Relaxed surfaces of Hg3Pd20P6 (Fm-3m)

Miller indices refer to the conventional cell with roughly a = 12.1 Å. A slab's termination, or an adsorbate's site, needn't be the most stable one. Unless it was free, the lattice is the bulk crystal's, which may come from another functional.

A (111) slab (6 Hg, 12 P and 40 Pd atoms), relaxed in RPBE with the first 29 atoms held:
58
Lattice="8.6898 0 0 -4.3449 7.5256 0 0 0 27.388" pbc="T T F"
Hg 4.345 2.509 5.387
Hg 0 0 5.991
Pd 2.879 0.002 6.011
Pd 5.811 0.002 6.011
Pd 1.442 2.492 6.011
Pd 7.248 2.492 6.011
Pd 2.907 5.031 6.011
Pd 5.782 5.031 6.011
Pd 0 5.017 6.941
P -2.005 3.859 7.786
P 2.005 3.859 7.786
P 0 7.333 7.786
Pd 2.908 1.679 8.385
Pd 5.782 1.679 8.385
Pd 4.345 4.168 8.385
Pd 0 2.666 8.626
Pd -2.036 6.193 8.626
Pd 2.036 6.193 8.626
Pd -2.013 3.855 10.259
Pd 2.013 3.855 10.259
Pd 0 7.341 10.259
Pd 1.485 0.857 10.561
Pd 7.205 0.857 10.561
Pd 4.345 5.811 10.561
P 0 2.686 11.086
P -2.019 6.183 11.086
P 2.019 6.183 11.086
Hg 4.345 2.509 11.211
Pd 0 5.017 11.903
Hg 0 0 13.008
Pd 2.966 0.002 12.986
Pd 5.724 0.002 12.986
Pd 1.485 2.567 12.986
Pd 7.205 2.567 12.986
Pd 2.864 4.956 12.986
Pd 5.826 4.956 12.986
Pd 4.345 2.509 14.062
Hg 0 5.017 14.737
P 2.319 1.339 14.884
P 6.371 1.339 14.884
P 4.345 4.848 14.884
Pd 0 1.768 15.447
Pd -2.814 6.642 15.447
Pd 2.814 6.642 15.447
Pd 4.345 0.182 15.719
Pd 2.33 3.672 15.719
Pd 6.36 3.672 15.719
Pd 2.335 1.348 17.35
Pd 6.355 1.348 17.35
Pd 4.345 4.829 17.35
Pd 0 3.288 17.809
Pd -1.497 5.882 17.809
Pd 1.497 5.882 17.809
Hg 0 0 18.091
P 4.345 0.195 18.15
P 2.342 3.665 18.15
P 6.348 3.665 18.15
Pd 4.345 2.509 18.844

A (111) slab with H added as an adsorbate (1 H, 6 Hg, 12 P and 40 Pd atoms), relaxed in RPBE with the first 29 atoms held:
59
Lattice="8.6898 0 0 -4.3449 7.5256 0 0 0 27.388" pbc="T T F"
Pd 4.345 2.509 6.058
P 4.345 0.193 6.75
P 2.339 3.666 6.75
P 6.35 3.666 6.75
Hg 0 0 6.806
Pd 0 3.289 7.125
Pd -1.496 5.881 7.125
Pd 1.496 5.881 7.125
Pd 2.334 1.348 7.547
Pd 6.356 1.348 7.547
Pd 4.345 4.83 7.547
Pd 4.345 0.179 9.179
Pd 2.327 3.674 9.179
Pd 6.363 3.674 9.179
Pd 0 1.714 9.478
Pd -2.86 6.668 9.478
Pd 2.86 6.668 9.478
P 2.326 1.343 10.003
P 6.364 1.343 10.003
P 4.345 4.84 10.003
Hg 0 5.017 10.129
Pd 4.345 2.509 10.82
Hg 0 0 11.903
Pd 2.969 0 11.903
Pd 5.72 0 11.903
Pd -1.485 2.572 11.903
Pd 1.485 2.572 11.903
Pd -2.86 4.954 11.903
Pd 2.86 4.954 11.903
Pd 0 5.017 12.985
Hg 4.345 2.496 13.668
P 0 2.673 13.819
P -2.017 6.181 13.833
P 2.017 6.181 13.833
Pd 1.502 0.861 14.288
Pd 7.188 0.861 14.288
Pd 4.345 5.82 14.283
Pd -2.016 3.847 14.62
Pd 2.016 3.847 14.62
Pd 0 7.341 14.641
Pd 0 2.639 16.249
Pd -2.006 6.159 16.285
Pd 2.006 6.159 16.285
Pd 4.345 4.163 16.449
Pd 2.901 1.652 16.508
Pd 5.789 1.652 16.508
P -2.04 3.833 17.083
P 2.04 3.833 17.083
P 0 7.305 17.146
Pd 0 4.953 18.047
Pd -1.429 2.478 18.889
Pd 1.429 2.478 18.889
Pd 2.918 5.008 18.867
Pd 5.772 5.008 18.867
Pd -1.471 7.517 18.905
Pd 1.471 7.517 18.905
Hg 4.345 7.492 18.99
H 0 3.495 19.38
Hg 4.345 2.489 19.491

A (111) slab with H added as an adsorbate (1 H, 6 Hg, 12 P and 40 Pd atoms), relaxed in RPBE with the first 29 atoms held:
59
Lattice="8.6898 0 0 -4.3449 7.5256 0 0 0 27.388" pbc="T T F"
Pd 4.345 2.509 6.058
P 4.345 0.193 6.75
P 2.339 3.666 6.75
P 6.35 3.666 6.75
Hg 0 0 6.806
Pd 0 3.289 7.125
Pd -1.496 5.881 7.125
Pd 1.496 5.881 7.125
Pd 2.334 1.348 7.547
Pd 6.356 1.348 7.547
Pd 4.345 4.83 7.547
Pd 4.345 0.179 9.179
Pd 2.327 3.674 9.179
Pd 6.363 3.674 9.179
Pd 0 1.714 9.478
Pd -2.86 6.668 9.478
Pd 2.86 6.668 9.478
P 2.326 1.343 10.003
P 6.364 1.343 10.003
P 4.345 4.84 10.003
Hg 0 5.017 10.129
Pd 4.345 2.509 10.82
Hg 0 0 11.903
Pd 2.969 0 11.903
Pd 5.72 0 11.903
Pd -1.485 2.572 11.903
Pd 1.485 2.572 11.903
Pd -2.86 4.954 11.903
Pd 2.86 4.954 11.903
Pd 0 5.019 12.994
Hg 4.345 2.528 13.669
P 0 2.688 13.825
P -2.023 6.187 13.826
P 2.023 6.187 13.826
Pd 1.485 0.861 14.282
Pd 7.205 0.861 14.282
Pd 4.345 5.798 14.296
Pd -2.013 3.857 14.635
Pd 2.013 3.857 14.635
Pd 0 7.359 14.613
Pd 0 2.649 16.261
Pd -2.042 6.218 16.271
Pd 2.042 6.218 16.271
Pd 2.886 1.642 16.503
Pd 5.804 1.642 16.503
Pd 4.345 4.123 16.475
P -2.004 3.864 17.096
P 2.004 3.864 17.096
P 0 7.342 17.099
Pd 0 5.019 17.938
Hg 0 0.011 18.824
Pd 2.919 5.047 18.849
Pd 5.77 5.047 18.849
Pd -1.435 2.502 18.865
Pd 1.435 2.502 18.865
Pd 2.934 0 18.963
Pd 5.756 0 18.963
Hg 4.345 2.576 19.484
H 0 7.24 19.953

A (111) slab with H added as an adsorbate (1 H, 6 Hg, 12 P and 40 Pd atoms), relaxed in RPBE with the first 29 atoms held:
59
Lattice="8.6898 0 0 -4.3449 7.5256 0 0 0 27.388" pbc="T T F"
Hg 4.345 2.509 5.387
Hg 0 0 5.991
Pd 2.879 0.002 6.011
Pd 5.811 0.002 6.011
Pd 1.442 2.492 6.011
Pd 7.248 2.492 6.011
Pd 2.907 5.031 6.011
Pd 5.782 5.031 6.011
Pd 0 5.017 6.941
P -2.005 3.859 7.786
P 2.005 3.859 7.786
P 0 7.333 7.786
Pd 2.908 1.679 8.385
Pd 5.782 1.679 8.385
Pd 4.345 4.168 8.385
Pd 0 2.666 8.626
Pd -2.036 6.193 8.626
Pd 2.036 6.193 8.626
Pd -2.013 3.855 10.259
Pd 2.013 3.855 10.259
Pd 0 7.341 10.259
Pd 1.485 0.857 10.561
Pd 7.205 0.857 10.561
Pd 4.345 5.811 10.561
P 0 2.686 11.086
P -2.019 6.183 11.086
P 2.019 6.183 11.086
Hg 4.345 2.509 11.211
Pd 0 5.017 11.903
Hg 0 0 13.02
Pd -1.479 2.566 12.991
Pd 1.479 2.566 12.991
Pd -2.863 4.962 12.991
Pd 2.863 4.962 12.991
Pd -1.383 7.524 12.991
Pd 1.383 7.524 12.991
Pd 4.345 2.509 14.045
Hg 0 5.017 14.725
P 2.31 1.334 14.878
P 6.38 1.334 14.878
P 4.345 4.858 14.878
Pd 0 1.786 15.488
Pd -2.798 6.633 15.488
Pd 2.798 6.633 15.488
Pd 4.345 0.193 15.704
Pd 2.339 3.666 15.704
Pd 6.351 3.666 15.704
Pd 2.316 1.337 17.355
Pd 6.374 1.337 17.355
Pd 4.345 4.851 17.355
Pd 0 3.268 17.963
Pd -1.515 5.892 17.963
Pd 1.515 5.892 17.963
P 4.345 0.252 18.1
P 2.39 3.637 18.1
P 6.3 3.637 18.1
Hg 0 0 18.16
H 0 5.017 18.407
Pd 4.345 2.509 18.844

A (111) slab with H added as an adsorbate (1 H, 6 Hg, 12 P and 40 Pd atoms), relaxed in RPBE with the first 29 atoms held:
59
Lattice="8.6898 0 0 -4.3449 7.5256 0 0 0 27.388" pbc="T T F"
Hg 4.345 2.509 5.387
Hg 0 0 5.991
Pd 2.879 0.002 6.011
Pd 5.811 0.002 6.011
Pd 1.442 2.492 6.011
Pd 7.248 2.492 6.011
Pd 2.907 5.031 6.011
Pd 5.782 5.031 6.011
Pd 0 5.017 6.941
P -2.005 3.859 7.786
P 2.005 3.859 7.786
P 0 7.333 7.786
Pd 2.908 1.679 8.385
Pd 5.782 1.679 8.385
Pd 4.345 4.168 8.385
Pd 0 2.666 8.626
Pd -2.036 6.193 8.626
Pd 2.036 6.193 8.626
Pd -2.013 3.855 10.259
Pd 2.013 3.855 10.259
Pd 0 7.341 10.259
Pd 1.485 0.857 10.561
Pd 7.205 0.857 10.561
Pd 4.345 5.811 10.561
P 0 2.686 11.086
P -2.019 6.183 11.086
P 2.019 6.183 11.086
Hg 4.345 2.509 11.211
Pd 0 5.017 11.903
Hg 8.686 0.002 12.996
Pd 1.479 2.555 12.996
Pd 7.203 2.553 12.998
Pd 2.865 4.94 12.966
Pd 5.821 4.94 12.966
Pd -1.382 7.519 12.976
Pd 1.374 7.52 12.976
Pd 4.337 2.505 14.058
Hg -0.012 5.012 14.746
P 2.32 1.343 14.894
P 6.35 1.344 14.895
P 4.336 4.84 14.874
Pd -2.821 6.645 15.387
Pd 2.802 6.648 15.389
Pd -0.008 1.761 15.466
Pd 4.333 0.173 15.672
Pd 2.322 3.666 15.707
Pd 6.346 3.666 15.71
Pd 4.331 4.918 17.294
Pd 2.365 1.333 17.373
Pd 6.294 1.334 17.374
Pd -1.465 5.859 17.691
Pd 1.423 5.856 17.679
Pd -0.016 3.232 17.852
Hg -0.014 0.077 18.062
P 2.322 3.698 18.117
P 6.335 3.696 18.12
P 4.328 0.18 18.422
Pd 4.328 2.615 18.791
H -0.017 7.384 19.826

A (111) slab with S added as an adsorbate (6 Hg, 12 P, 40 Pd and 1 S atoms), relaxed in RPBE with the first 29 atoms held:
59
Lattice="8.6898 0 0 -4.3449 7.5256 0 0 0 27.388" pbc="T T F"
Pd 4.345 2.509 6.058
P 4.345 0.193 6.75
P 2.339 3.666 6.75
P 6.35 3.666 6.75
Hg 0 0 6.806
Pd 0 3.289 7.125
Pd -1.496 5.881 7.125
Pd 1.496 5.881 7.125
Pd 2.334 1.348 7.547
Pd 6.356 1.348 7.547
Pd 4.345 4.83 7.547
Pd 4.345 0.179 9.179
Pd 2.327 3.674 9.179
Pd 6.363 3.674 9.179
Pd 0 1.714 9.478
Pd -2.86 6.668 9.478
Pd 2.86 6.668 9.478
P 2.326 1.343 10.003
P 6.364 1.343 10.003
P 4.345 4.84 10.003
Hg 0 5.017 10.129
Pd 4.345 2.509 10.82
Hg 0 0 11.903
Pd 2.969 0 11.903
Pd 5.72 0 11.903
Pd -1.485 2.572 11.903
Pd 1.485 2.572 11.903
Pd -2.86 4.954 11.903
Pd 2.86 4.954 11.903
Pd -0.002 5.016 12.995
Hg 4.335 2.503 13.679
P -0.001 2.678 13.818
P -2.026 6.186 13.818
P 2.01 6.177 13.832
Pd 1.494 0.863 14.301
Pd 7.198 0.856 14.279
Pd 4.341 5.806 14.279
Pd 2.001 3.849 14.648
Pd -2.012 3.856 14.624
Pd -0.011 7.334 14.648
Pd -0.01 2.614 16.278
Pd -2.086 6.21 16.278
Pd 2.074 6.214 16.262
Pd 5.75 1.665 16.462
Pd 4.317 4.147 16.462
Pd 2.861 1.652 16.554
P -2.041 3.839 17.071
P 1.996 3.848 17.105
P -0.015 7.33 17.105
Pd -0.015 5.009 17.876
Hg 4.272 7.484 18.194
Pd 7.237 2.502 18.826
Pd 2.89 5.016 18.844
Pd 5.785 5.017 18.826
Pd 1.444 7.52 18.844
Pd 1.348 2.466 18.881
Pd -1.535 7.46 18.881
Hg 4.731 2.731 20.015
S 2.63 1.519 20.613

A (111) slab with S added as an adsorbate (6 Hg, 12 P, 40 Pd and 1 S atoms), relaxed in RPBE with the first 29 atoms held:
59
Lattice="8.6898 0 0 -4.3449 7.5256 0 0 0 27.388" pbc="T T F"
Pd 4.345 2.509 6.058
P 4.345 0.193 6.75
P 2.339 3.666 6.75
P 6.35 3.666 6.75
Hg 0 0 6.806
Pd 0 3.289 7.125
Pd -1.496 5.881 7.125
Pd 1.496 5.881 7.125
Pd 2.334 1.348 7.547
Pd 6.356 1.348 7.547
Pd 4.345 4.83 7.547
Pd 4.345 0.179 9.179
Pd 2.327 3.674 9.179
Pd 6.363 3.674 9.179
Pd 0 1.714 9.478
Pd -2.86 6.668 9.478
Pd 2.86 6.668 9.478
P 2.326 1.343 10.003
P 6.364 1.343 10.003
P 4.345 4.84 10.003
Hg 0 5.017 10.129
Pd 4.345 2.509 10.82
Hg 0 0 11.903
Pd 2.969 0 11.903
Pd 5.72 0 11.903
Pd -1.485 2.572 11.903
Pd 1.485 2.572 11.903
Pd -2.86 4.954 11.903
Pd 2.86 4.954 11.903
Pd 0 5.018 12.989
Hg 4.345 2.532 13.679
P 0 2.683 13.83
P -2.017 6.179 13.832
P 2.017 6.179 13.832
Pd 1.49 0.853 14.276
Pd 7.199 0.853 14.276
Pd 4.345 5.795 14.292
Pd -1.994 3.86 14.646
Pd 1.994 3.86 14.646
Pd 0 7.355 14.608
Pd 0 2.572 16.261
Pd -2.041 6.214 16.285
Pd 2.041 6.214 16.285
Pd 2.906 1.629 16.498
Pd 5.784 1.629 16.498
Pd 4.345 4.098 16.456
P -2.022 3.828 17.1
P 2.022 3.828 17.1
P 0 7.317 17.118
Pd 0 4.959 17.904
Hg 0 0.01 18.577
Pd 1.448 2.466 18.842
Pd 7.241 2.466 18.842
Pd 2.93 5.056 18.809
Pd 5.759 5.056 18.809
Pd -1.443 7.454 18.946
Pd 1.443 7.454 18.946
Hg 4.345 2.977 19.983
S 4.345 0.591 20.701

A (111) slab (6 Hg, 12 P and 40 Pd atoms), relaxed in RPBE with the first 29 atoms held:
58
Lattice="8.6898 0 0 -4.3449 7.5256 0 0 0 27.388" pbc="T T F"
Pd 4.345 2.509 6.058
P 4.345 0.193 6.75
P 2.339 3.666 6.75
P 6.35 3.666 6.75
Hg 0 0 6.806
Pd 0 3.289 7.125
Pd -1.496 5.881 7.125
Pd 1.496 5.881 7.125
Pd 2.334 1.348 7.547
Pd 6.356 1.348 7.547
Pd 4.345 4.83 7.547
Pd 4.345 0.179 9.179
Pd 2.327 3.674 9.179
Pd 6.363 3.674 9.179
Pd 0 1.714 9.478
Pd -2.86 6.668 9.478
Pd 2.86 6.668 9.478
P 2.326 1.343 10.003
P 6.364 1.343 10.003
P 4.345 4.84 10.003
Hg 0 5.017 10.129
Pd 4.345 2.509 10.82
Hg 0 0 11.903
Pd 2.969 0 11.903
Pd 5.72 0 11.903
Pd -1.485 2.572 11.903
Pd 1.485 2.572 11.903
Pd -2.86 4.954 11.903
Pd 2.86 4.954 11.903
Pd 0.002 5.018 12.982
Hg 4.348 2.51 13.673
P 0.002 2.685 13.827
P -2.019 6.185 13.827
P 2.022 6.184 13.826
Pd 1.492 0.862 14.282
Pd 7.205 0.86 14.281
Pd 4.347 5.81 14.281
Pd -2.009 3.857 14.629
Pd 2.013 3.857 14.63
Pd 0.002 7.341 14.63
Pd 0.004 2.649 16.268
Pd -2.049 6.205 16.268
Pd 2.056 6.204 16.267
Pd 2.911 1.681 16.479
Pd 5.789 1.682 16.478
Pd 4.351 4.172 16.478
P -2.003 3.86 17.099
P 2.012 3.861 17.099
P 0.005 7.338 17.099
Pd 0.005 5.02 17.932
Hg 0.012 0.007 18.915
Pd 2.888 0.012 18.872
Pd 5.822 0.01 18.866
Pd -1.434 2.493 18.869
Pd 1.454 2.495 18.872
Pd -2.903 5.037 18.869
Pd 2.92 5.037 18.866
Hg 4.36 2.517 19.479
